Relaxed structures from a DFT study of RuCp(CO) adsorbed on Ru(0001)

They can include metastable forms and reference structures, such as a clean host or a free molecule. Learned potentials proposed many of the starting structures, and made any amorphous part.

A slab (C6H5ORu65), relaxed in rev-vdW-DF2 with the first 32 atoms held:
77
Lattice="10.8425 0 0 -5.4212 9.3898 0 0 0 25" pbc="T T F"
Ru 0 1.565 6
Ru 2.711 1.565 6
Ru 5.421 1.565 6
Ru 8.132 1.565 6
Ru -1.355 3.912 6
Ru 1.355 3.912 6
Ru 4.066 3.912 6
Ru 6.777 3.912 6
Ru -2.711 6.26 6
Ru 0 6.26 6
Ru 2.711 6.26 6
Ru 5.421 6.26 6
Ru -4.066 8.607 6
Ru -1.355 8.607 6
Ru 1.355 8.607 6
Ru 4.066 8.607 6
Ru 1.355 0.783 8.138
Ru 4.066 0.783 8.138
Ru 6.777 0.783 8.138
Ru 9.487 0.783 8.138
Ru 0 3.13 8.138
Ru 2.711 3.13 8.138
Ru 5.421 3.13 8.138
Ru 8.132 3.13 8.138
Ru -1.355 5.477 8.138
Ru 1.355 5.477 8.138
Ru 4.066 5.477 8.138
Ru 6.777 5.477 8.138
Ru -2.711 7.825 8.138
Ru 0 7.825 8.138
Ru 2.711 7.825 8.138
Ru 5.421 7.825 8.138
Ru 0.006 6.242 10.241
Ru 0.005 1.557 10.279
Ru 2.721 1.561 10.277
Ru 5.427 1.558 10.264
Ru 8.136 1.56 10.276
Ru -1.35 3.906 10.264
Ru 1.36 3.905 10.268
Ru 4.071 3.912 10.266
Ru 6.783 3.912 10.267
Ru -2.697 6.26 10.262
Ru 2.712 6.262 10.263
Ru 5.428 6.256 10.267
Ru -4.062 8.604 10.28
Ru -1.343 8.602 10.271
Ru 1.356 8.603 10.268
Ru 4.076 8.606 10.281
Ru 1.367 0.788 12.334
Ru 4.052 0.798 12.331
Ru 6.798 0.801 12.332
Ru 9.484 0.785 12.335
Ru 0.001 3.114 12.339
Ru 2.712 3.137 12.33
Ru 5.425 3.134 12.329
Ru 8.13 3.136 12.332
Ru 4.053 5.477 12.331
Ru 6.794 5.477 12.331
Ru -2.73 7.833 12.337
Ru 2.741 7.835 12.335
Ru 5.423 7.812 12.334
Ru -1.44 5.434 12.366
Ru 1.442 5.44 12.361
Ru 0.004 7.878 12.427
Ru 0.002 6.11 14.369
C 0.023 8.136 14.429
H -0.14 3.17 15.071
O 0.043 8.99 15.258
C -0.072 4.159 15.525
H 2.147 4.494 15.666
H -2.229 4.733 15.792
C 1.138 4.852 15.854
C -1.179 4.978 15.921
C 0.779 6.085 16.478
C -0.651 6.162 16.519
H 1.466 6.852 16.825
H -1.229 6.999 16.902

A slab (C6H5ORu65), relaxed in rev-vdW-DF2 with the first 32 atoms held:
77
Lattice="10.8425 0 0 -5.4212 9.3898 0 0 0 25" pbc="T T F"
Ru 0 1.565 6
Ru 2.711 1.565 6
Ru 5.421 1.565 6
Ru 8.132 1.565 6
Ru -1.355 3.912 6
Ru 1.355 3.912 6
Ru 4.066 3.912 6
Ru 6.777 3.912 6
Ru -2.711 6.26 6
Ru 0 6.26 6
Ru 2.711 6.26 6
Ru 5.421 6.26 6
Ru -4.066 8.607 6
Ru -1.355 8.607 6
Ru 1.355 8.607 6
Ru 4.066 8.607 6
Ru 1.355 0.783 8.138
Ru 4.066 0.783 8.138
Ru 6.777 0.783 8.138
Ru 9.487 0.783 8.138
Ru 0 3.13 8.138
Ru 2.711 3.13 8.138
Ru 5.421 3.13 8.138
Ru 8.132 3.13 8.138
Ru -1.355 5.477 8.138
Ru 1.355 5.477 8.138
Ru 4.066 5.477 8.138
Ru 6.777 5.477 8.138
Ru -2.711 7.825 8.138
Ru 0 7.825 8.138
Ru 2.711 7.825 8.138
Ru 5.421 7.825 8.138
Ru -1.357 3.911 10.249
Ru 1.382 3.926 10.24
Ru 6.764 3.927 10.235
Ru 0.004 1.55 10.257
Ru 2.718 1.557 10.273
Ru 5.424 1.56 10.269
Ru 8.143 1.559 10.272
Ru 4.072 3.905 10.271
Ru -2.687 6.246 10.289
Ru -0.003 6.247 10.278
Ru 2.724 6.267 10.275
Ru 5.423 6.261 10.276
Ru -4.058 8.601 10.283
Ru -1.348 8.6 10.268
Ru 1.364 8.598 10.274
Ru 4.072 8.617 10.279
Ru 4.083 0.776 12.328
Ru 6.758 0.76 12.336
Ru 0.075 3.147 12.32
Ru 2.725 3.15 12.315
Ru 5.437 3.13 12.321
Ru 8.022 3.091 12.337
Ru 1.379 5.494 12.327
Ru 4.066 5.463 12.337
Ru 6.768 5.495 12.329
Ru -2.688 7.799 12.335
Ru -0.011 7.804 12.338
Ru 2.72 7.834 12.339
Ru 5.425 7.789 12.33
Ru 1.387 0.753 12.371
Ru 9.452 0.818 12.438
Ru -1.351 5.433 12.393
C -0.076 1.777 13.943
Ru -1.442 3.162 14.39
O 0.83 1.099 14.484
H 6.882 4.389 15.438
H -1.672 5.831 15.663
C 7.842 4.013 15.784
C -1.784 4.774 15.892
H 7.419 1.847 16.185
C 8.124 2.675 16.181
C -0.762 3.908 16.397
C -1.333 2.608 16.552
H 0.274 4.18 16.578
H -0.804 1.716 16.877

A slab (C6H5ORu65), relaxed in rev-vdW-DF2 with the first 32 atoms held:
77
Lattice="10.8425 0 0 -5.4212 9.3898 0 0 0 25" pbc="T T F"
Ru 0 1.565 6
Ru 2.711 1.565 6
Ru 5.421 1.565 6
Ru 8.132 1.565 6
Ru -1.355 3.912 6
Ru 1.355 3.912 6
Ru 4.066 3.912 6
Ru 6.777 3.912 6
Ru -2.711 6.26 6
Ru 0 6.26 6
Ru 2.711 6.26 6
Ru 5.421 6.26 6
Ru -4.066 8.607 6
Ru -1.355 8.607 6
Ru 1.355 8.607 6
Ru 4.066 8.607 6
Ru 1.355 0.783 8.138
Ru 4.066 0.783 8.138
Ru 6.777 0.783 8.138
Ru 9.487 0.783 8.138
Ru 0 3.13 8.138
Ru 2.711 3.13 8.138
Ru 5.421 3.13 8.138
Ru 8.132 3.13 8.138
Ru -1.355 5.477 8.138
Ru 1.355 5.477 8.138
Ru 4.066 5.477 8.138
Ru 6.777 5.477 8.138
Ru -2.711 7.825 8.138
Ru 0 7.825 8.138
Ru 2.711 7.825 8.138
Ru 5.421 7.825 8.138
Ru 0.001 1.535 10.234
Ru -1.346 3.903 10.249
Ru -2.729 6.263 10.239
Ru 2.719 1.558 10.269
Ru 5.431 1.563 10.267
Ru 8.136 1.578 10.287
Ru 1.358 3.911 10.271
Ru 4.076 3.913 10.274
Ru 6.795 3.906 10.279
Ru 0.02 6.259 10.255
Ru 2.705 6.251 10.279
Ru 5.42 6.255 10.277
Ru -4.057 8.604 10.272
Ru -1.346 8.608 10.273
Ru 1.364 8.609 10.282
Ru 4.069 8.593 10.275
Ru 1.349 0.79 12.32
Ru 4.064 0.797 12.328
Ru 6.791 0.812 12.338
Ru 9.483 0.755 12.325
Ru 0.076 3.056 12.334
Ru 2.738 3.125 12.334
Ru 5.442 3.126 12.337
Ru -1.399 5.527 12.326
Ru 4.057 5.473 12.337
Ru 6.76 5.48 12.331
Ru -2.728 7.822 12.314
Ru 2.745 7.84 12.332
Ru 5.433 7.829 12.337
Ru 8.175 3.16 12.389
Ru 1.347 5.422 12.441
Ru 0.013 7.868 12.368
C -0.12 6.106 13.944
Ru -0.61 4.228 14.403
O 0.004 7.234 14.478
H 0.15 1.562 15.517
H 8.367 2.24 15.576
C -0.256 2.521 15.829
C -1.644 2.882 15.855
C 0.497 3.652 16.265
H 1.581 3.71 16.334
C -1.748 4.23 16.337
H -2.669 4.793 16.463
C -0.426 4.703 16.584
H -0.159 5.703 16.917

A slab (C6H5ORu65), relaxed in rev-vdW-DF2 with the first 32 atoms held:
77
Lattice="10.8425 0 0 -5.4212 9.3898 0 0 0 25" pbc="T T F"
Ru 0 1.565 6
Ru 2.711 1.565 6
Ru 5.421 1.565 6
Ru 8.132 1.565 6
Ru -1.355 3.912 6
Ru 1.355 3.912 6
Ru 4.066 3.912 6
Ru 6.777 3.912 6
Ru -2.711 6.26 6
Ru 0 6.26 6
Ru 2.711 6.26 6
Ru 5.421 6.26 6
Ru -4.066 8.607 6
Ru -1.355 8.607 6
Ru 1.355 8.607 6
Ru 4.066 8.607 6
Ru 1.355 0.783 8.138
Ru 4.066 0.783 8.138
Ru 6.777 0.783 8.138
Ru 9.487 0.783 8.138
Ru 0 3.13 8.138
Ru 2.711 3.13 8.138
Ru 5.421 3.13 8.138
Ru 8.132 3.13 8.138
Ru -1.355 5.477 8.138
Ru 1.355 5.477 8.138
Ru 4.066 5.477 8.138
Ru 6.777 5.477 8.138
Ru -2.711 7.825 8.138
Ru 0 7.825 8.138
Ru 2.711 7.825 8.138
Ru 5.421 7.825 8.138
Ru -1.355 3.896 10.248
Ru 0.009 1.562 10.265
Ru 2.716 1.559 10.269
Ru 5.428 1.565 10.273
Ru 8.138 1.554 10.283
Ru 1.358 3.912 10.262
Ru 4.081 3.913 10.274
Ru 6.776 3.909 10.252
Ru -2.705 6.255 10.264
Ru 0.012 6.262 10.26
Ru 2.722 6.259 10.269
Ru 5.439 6.252 10.274
Ru -4.067 8.606 10.261
Ru -1.348 8.611 10.27
Ru 1.361 8.603 10.292
Ru 4.062 8.611 10.272
Ru 1.373 0.8 12.326
Ru 4.067 0.802 12.333
Ru 6.779 0.784 12.337
Ru 9.495 0.805 12.329
Ru -0.01 3.139 12.324
Ru 2.709 3.133 12.326
Ru 8.128 3.118 12.331
Ru 5.43 3.152 12.336
Ru -1.266 5.423 12.33
Ru 1.368 5.477 12.326
Ru 4.05 5.45 12.332
Ru 2.696 7.817 12.331
Ru 6.787 5.452 12.434
Ru -0.021 7.809 12.359
Ru 5.379 7.84 12.364
Ru -2.677 7.934 12.37
C 6.702 6.865 14.002
Ru -2.29 6.359 14.389
O 5.727 7.444 14.514
H 0.068 4.825 15.46
H 0.232 7.531 15.5
C -0.713 5.506 15.789
C -0.631 6.939 15.795
C -1.998 5.133 16.281
C -1.871 7.449 16.305
H -2.374 4.118 16.382
H -2.127 8.498 16.429
C -2.711 6.332 16.6
H 7.112 6.386 16.974

A slab (C6H5ORu65), relaxed in rev-vdW-DF2 with the first 32 atoms held:
77
Lattice="10.8425 0 0 -5.4212 9.3898 0 0 0 25" pbc="T T F"
Ru 0 1.565 6
Ru 2.711 1.565 6
Ru 5.421 1.565 6
Ru 8.132 1.565 6
Ru -1.355 3.912 6
Ru 1.355 3.912 6
Ru 4.066 3.912 6
Ru 6.777 3.912 6
Ru -2.711 6.26 6
Ru 0 6.26 6
Ru 2.711 6.26 6
Ru 5.421 6.26 6
Ru -4.066 8.607 6
Ru -1.355 8.607 6
Ru 1.355 8.607 6
Ru 4.066 8.607 6
Ru 1.355 0.783 8.138
Ru 4.066 0.783 8.138
Ru 6.777 0.783 8.138
Ru 9.487 0.783 8.138
Ru 0 3.13 8.138
Ru 2.711 3.13 8.138
Ru 5.421 3.13 8.138
Ru 8.132 3.13 8.138
Ru -1.355 5.477 8.138
Ru 1.355 5.477 8.138
Ru 4.066 5.477 8.138
Ru 6.777 5.477 8.138
Ru -2.711 7.825 8.138
Ru 0 7.825 8.138
Ru 2.711 7.825 8.138
Ru 5.421 7.825 8.138
Ru -1.349 8.589 10.241
Ru 0.004 1.562 10.28
Ru 2.723 1.56 10.271
Ru 5.422 1.56 10.268
Ru 8.142 1.564 10.281
Ru -1.35 3.904 10.279
Ru 1.366 3.909 10.277
Ru 4.072 3.906 10.264
Ru 6.78 3.907 10.276
Ru -2.705 6.253 10.264
Ru 0.005 6.252 10.268
Ru 2.716 6.259 10.266
Ru 5.428 6.259 10.267
Ru -4.053 8.608 10.262
Ru 1.357 8.609 10.263
Ru 4.072 8.603 10.267
Ru 1.336 0.79 12.337
Ru 6.807 0.793 12.335
Ru 9.489 0.77 12.334
Ru 0.012 3.135 12.334
Ru 2.696 3.146 12.332
Ru 5.442 3.148 12.332
Ru 8.129 3.133 12.336
Ru -1.354 5.462 12.339
Ru 1.357 5.484 12.33
Ru 4.069 5.481 12.329
Ru 6.775 5.484 12.332
Ru 2.697 7.825 12.331
Ru 5.439 7.824 12.331
Ru 4.07 0.835 12.428
Ru -2.795 7.781 12.367
Ru 0.087 7.788 12.36
C 4.086 1.092 14.429
Ru -1.352 8.456 14.369
H -1.482 5.515 15.068
O 4.102 1.946 15.259
C -1.418 6.504 15.523
H 0.799 6.847 15.665
H -3.578 7.069 15.791
C -0.211 7.202 15.852
C -2.528 7.318 15.92
C -0.575 8.432 16.477
C -2.005 8.504 16.519
H 0.109 9.202 16.824
H -2.586 9.338 16.903
